Relaxed structures from a DFT study of CH4 adsorbed on Mo/Si-terminated tetragonal MoSi2(110)

They can include metastable forms and reference structures, such as a clean host or a free molecule. Learned potentials proposed many of the starting structures, and made any amorphous part.

A slab (CH4Mo28Si56), relaxed in rev-vdW-DF2 with the first 42 atoms held:
89
Lattice="12.0174 0 0 -6.0044 10.4182 0 0 0 22.5" pbc="T T F"
Si 10.746 0.245 6
Mo 8.155 0.744 6
Si 5.564 1.243 6
Si 3.021 1.733 6
Mo 0.43 2.232 6
Si 9.857 2.732 6
Si 7.314 3.222 6
Mo 4.723 3.721 6
Si 2.132 4.22 6
Si -0.411 4.71 6
Mo -3.002 5.209 6
Si 6.424 5.708 6
Si 3.881 6.198 6
Mo 1.29 6.697 6
Si -1.301 7.197 6
Si -3.844 7.686 6
Mo 5.583 8.186 6
Si 2.992 8.685 6
Si 0.449 9.175 6
Mo -2.142 9.674 6
Si -4.733 10.173 6
Mo 0 0 8.274
Si 9.426 0.499 8.274
Si 6.884 0.989 8.274
Mo 4.293 1.488 8.274
Si 1.702 1.988 8.274
Si -0.841 2.477 8.274
Mo 8.585 2.977 8.274
Si 5.994 3.476 8.274
Si 3.451 3.966 8.274
Mo 0.86 4.465 8.274
Si -1.731 4.964 8.274
Si 7.744 5.454 8.274
Mo 5.153 5.953 8.274
Si 2.562 6.452 8.274
Si 0.019 6.942 8.274
Mo -2.572 7.441 8.274
Si 6.854 7.941 8.274
Si 4.312 8.431 8.274
Mo 1.721 8.93 8.274
Si -0.871 9.429 8.274
Si -3.413 9.919 8.274
Mo 8.155 0.744 10.518
Mo 0.428 2.225 10.526
Mo 4.722 3.72 10.516
Mo -3.002 5.209 10.516
Mo 1.291 6.698 10.516
Mo 5.585 8.193 10.526
Mo -2.141 9.674 10.518
Si 10.745 0.245 10.57
Si 5.565 1.244 10.569
Si 3.022 1.734 10.568
Si 9.856 2.732 10.569
Si 7.313 3.223 10.569
Si 2.132 4.221 10.568
Si -0.411 4.711 10.568
Si 6.424 5.708 10.568
Si 3.881 6.197 10.568
Si -1.3 7.196 10.569
Si -3.842 7.686 10.568
Si 2.991 8.684 10.569
Si 0.448 9.174 10.569
Si -4.731 10.173 10.574
Mo 0.002 0 12.748
Mo 4.293 1.491 12.721
Mo 8.584 2.979 12.721
Mo 0.861 4.465 12.719
Mo 5.153 5.953 12.719
Mo -2.572 7.439 12.722
Mo 1.72 8.927 12.721
Si 9.391 0.503 12.816
Si 6.906 0.987 12.828
Si 1.686 2.004 12.819
Si -0.818 2.492 12.823
Si 5.97 3.478 12.824
Si 3.477 3.967 12.828
Si -1.755 4.965 12.826
Si 7.768 5.452 12.826
Si 2.537 6.453 12.828
Si 0.043 6.94 12.824
Si 6.833 7.926 12.82
Si 4.329 8.415 12.822
Si -0.894 9.431 12.829
Si -3.377 9.916 12.821
H -5.45 10.327 14.896
H 10.841 0.215 15.461
C 11.875 0.019 15.765
H 5.922 9.498 16.326
H 0.236 0.862 16.356

A slab (CH4Mo28Si56), relaxed in rev-vdW-DF2 with the first 42 atoms held:
89
Lattice="12.0174 0 0 -6.0044 10.4182 0 0 0 22.5" pbc="T T F"
Si 10.746 0.245 6
Mo 8.155 0.744 6
Si 5.564 1.243 6
Si 3.021 1.733 6
Mo 0.43 2.232 6
Si 9.857 2.732 6
Si 7.314 3.222 6
Mo 4.723 3.721 6
Si 2.132 4.22 6
Si -0.411 4.71 6
Mo -3.002 5.209 6
Si 6.424 5.708 6
Si 3.881 6.198 6
Mo 1.29 6.697 6
Si -1.301 7.197 6
Si -3.844 7.686 6
Mo 5.583 8.186 6
Si 2.992 8.685 6
Si 0.449 9.175 6
Mo -2.142 9.674 6
Si -4.733 10.173 6
Mo 0 0 8.274
Si 9.426 0.499 8.274
Si 6.884 0.989 8.274
Mo 4.293 1.488 8.274
Si 1.702 1.988 8.274
Si -0.841 2.477 8.274
Mo 8.585 2.977 8.274
Si 5.994 3.476 8.274
Si 3.451 3.966 8.274
Mo 0.86 4.465 8.274
Si -1.731 4.964 8.274
Si 7.744 5.454 8.274
Mo 5.153 5.953 8.274
Si 2.562 6.452 8.274
Si 0.019 6.942 8.274
Mo -2.572 7.441 8.274
Si 6.854 7.941 8.274
Si 4.312 8.431 8.274
Mo 1.721 8.93 8.274
Si -0.871 9.429 8.274
Si -3.413 9.919 8.274
Mo 8.155 0.743 10.516
Mo 0.43 2.232 10.516
Mo 4.723 3.722 10.516
Mo -3 5.217 10.526
Mo 1.291 6.698 10.518
Mo 5.582 8.185 10.518
Mo -2.144 9.666 10.526
Si 10.746 0.246 10.569
Si 5.564 1.244 10.568
Si 3.021 1.734 10.568
Si 9.856 2.731 10.568
Si 7.314 3.221 10.568
Si 2.132 4.219 10.569
Si -0.41 4.709 10.569
Si 6.423 5.708 10.568
Si 3.881 6.198 10.569
Si -1.299 7.196 10.57
Si -3.845 7.687 10.574
Si 2.993 8.686 10.569
Si 0.45 9.176 10.569
Si -4.734 10.174 10.568
Mo 0 0.003 12.721
Mo 4.293 1.488 12.719
Mo 8.585 2.976 12.719
Mo 0.861 4.463 12.721
Mo 5.153 5.95 12.721
Mo -2.574 7.441 12.748
Mo 1.721 8.932 12.721
Si 9.402 0.501 12.824
Si 6.909 0.989 12.828
Si 1.678 1.989 12.826
Si -0.817 2.477 12.826
Si 5.968 3.475 12.828
Si 3.476 3.963 12.824
Si -1.754 4.95 12.823
Si 7.76 5.437 12.819
Si 2.54 6.455 12.828
Si 0.055 6.939 12.816
Si 6.819 7.944 12.821
Si 4.335 8.429 12.829
Si -0.888 9.445 12.822
Si -3.392 9.934 12.82
H -3.119 7.539 14.898
H -1.392 7.21 15.46
C -2.421 7.429 15.765
H -2.453 8.377 16.315
H -2.813 6.601 16.369

A slab (CH4Mo28Si56), relaxed in rev-vdW-DF2 with the first 42 atoms held:
89
Lattice="12.0174 0 0 -6.0044 10.4182 0 0 0 22.5" pbc="T T F"
Si 10.746 0.245 6
Mo 8.155 0.744 6
Si 5.564 1.243 6
Si 3.021 1.733 6
Mo 0.43 2.232 6
Si 9.857 2.732 6
Si 7.314 3.222 6
Mo 4.723 3.721 6
Si 2.132 4.22 6
Si -0.411 4.71 6
Mo -3.002 5.209 6
Si 6.424 5.708 6
Si 3.881 6.198 6
Mo 1.29 6.697 6
Si -1.301 7.197 6
Si -3.844 7.686 6
Mo 5.583 8.186 6
Si 2.992 8.685 6
Si 0.449 9.175 6
Mo -2.142 9.674 6
Si -4.733 10.173 6
Mo 0 0 8.274
Si 9.426 0.499 8.274
Si 6.884 0.989 8.274
Mo 4.293 1.488 8.274
Si 1.702 1.988 8.274
Si -0.841 2.477 8.274
Mo 8.585 2.977 8.274
Si 5.994 3.476 8.274
Si 3.451 3.966 8.274
Mo 0.86 4.465 8.274
Si -1.731 4.964 8.274
Si 7.744 5.454 8.274
Mo 5.153 5.953 8.274
Si 2.562 6.452 8.274
Si 0.019 6.942 8.274
Mo -2.572 7.441 8.274
Si 6.854 7.941 8.274
Si 4.312 8.431 8.274
Mo 1.721 8.93 8.274
Si -0.871 9.429 8.274
Si -3.413 9.919 8.274
Mo 8.155 0.743 10.516
Mo 0.43 2.232 10.516
Mo 4.723 3.722 10.516
Mo -3.001 5.217 10.526
Mo 1.292 6.698 10.518
Mo 5.583 8.185 10.518
Mo -2.144 9.666 10.526
Si 10.746 0.246 10.569
Si 5.564 1.244 10.568
Si 3.021 1.734 10.568
Si 9.856 2.731 10.567
Si 7.314 3.221 10.568
Si 2.132 4.219 10.569
Si -0.41 4.71 10.568
Si 6.423 5.707 10.569
Si 3.881 6.197 10.569
Si -1.299 7.196 10.574
Si -3.845 7.686 10.57
Si 2.993 8.685 10.569
Si 0.45 9.175 10.568
Si -4.734 10.174 10.569
Mo -0.001 0.002 12.721
Mo 4.293 1.489 12.719
Mo 8.585 2.977 12.719
Mo 0.86 4.462 12.721
Mo 5.152 5.95 12.721
Mo -2.57 7.442 12.748
Mo 1.721 8.933 12.721
Si 9.402 0.502 12.824
Si 6.909 0.99 12.827
Si 1.677 1.988 12.826
Si -0.817 2.475 12.826
Si 5.969 3.476 12.827
Si 3.476 3.963 12.824
Si -1.752 4.949 12.818
Si 7.761 5.438 12.823
Si 2.538 6.454 12.829
Si 0.055 6.939 12.821
Si 6.819 7.943 12.817
Si 4.334 8.428 12.828
Si -0.887 9.446 12.821
Si -3.39 9.934 12.821
H -2.049 7.216 14.895
H -3.666 7.911 15.452
C -2.702 7.492 15.76
H -2.863 6.57 16.332
H -2.145 8.235 16.343

A slab (CH4Mo28Si56), relaxed in rev-vdW-DF2 with the first 42 atoms held:
89
Lattice="12.0174 0 0 -6.0044 10.4182 0 0 0 22.5" pbc="T T F"
Si 10.746 0.245 6
Mo 8.155 0.744 6
Si 5.564 1.243 6
Si 3.021 1.733 6
Mo 0.43 2.232 6
Si 9.857 2.732 6
Si 7.314 3.222 6
Mo 4.723 3.721 6
Si 2.132 4.22 6
Si -0.411 4.71 6
Mo -3.002 5.209 6
Si 6.424 5.708 6
Si 3.881 6.198 6
Mo 1.29 6.697 6
Si -1.301 7.197 6
Si -3.844 7.686 6
Mo 5.583 8.186 6
Si 2.992 8.685 6
Si 0.449 9.175 6
Mo -2.142 9.674 6
Si -4.733 10.173 6
Mo 0 0 8.274
Si 9.426 0.499 8.274
Si 6.884 0.989 8.274
Mo 4.293 1.488 8.274
Si 1.702 1.988 8.274
Si -0.841 2.477 8.274
Mo 8.585 2.977 8.274
Si 5.994 3.476 8.274
Si 3.451 3.966 8.274
Mo 0.86 4.465 8.274
Si -1.731 4.964 8.274
Si 7.744 5.454 8.274
Mo 5.153 5.953 8.274
Si 2.562 6.452 8.274
Si 0.019 6.942 8.274
Mo -2.572 7.441 8.274
Si 6.854 7.941 8.274
Si 4.312 8.431 8.274
Mo 1.721 8.93 8.274
Si -0.871 9.429 8.274
Si -3.413 9.919 8.274
Mo 8.154 0.744 10.518
Mo 0.428 2.225 10.526
Mo 4.722 3.72 10.516
Mo -3.002 5.209 10.516
Mo 1.291 6.698 10.516
Mo 5.585 8.193 10.526
Mo -2.142 9.674 10.518
Si 10.744 0.245 10.574
Si 5.565 1.244 10.569
Si 3.022 1.734 10.569
Si 9.855 2.732 10.568
Si 7.313 3.222 10.569
Si 2.132 4.221 10.568
Si -0.411 4.711 10.568
Si 6.424 5.707 10.568
Si 3.881 6.197 10.568
Si -1.3 7.196 10.569
Si -3.843 7.686 10.569
Si 2.991 8.684 10.568
Si 0.448 9.174 10.569
Si -4.732 10.173 10.57
Mo 12.016 0 12.748
Mo 4.294 1.491 12.721
Mo 8.585 2.979 12.721
Mo 0.861 4.465 12.719
Mo 5.152 5.953 12.719
Mo -2.571 7.439 12.721
Mo 1.721 8.927 12.721
Si 9.391 0.502 12.821
Si 6.907 0.987 12.829
Si 1.684 2.004 12.823
Si -0.82 2.493 12.819
Si 5.97 3.478 12.824
Si 3.477 3.965 12.828
Si -1.755 4.966 12.826
Si 7.768 5.453 12.826
Si 2.536 6.452 12.828
Si 0.043 6.94 12.824
Si 6.831 7.926 12.823
Si 4.328 8.414 12.82
Si -0.892 9.431 12.828
Si -3.378 9.916 12.816
H 11.477 0.147 14.896
H -4.848 10.114 15.463
C -5.861 10.398 15.766
H 0.171 0.922 16.325
H 5.707 9.592 16.359
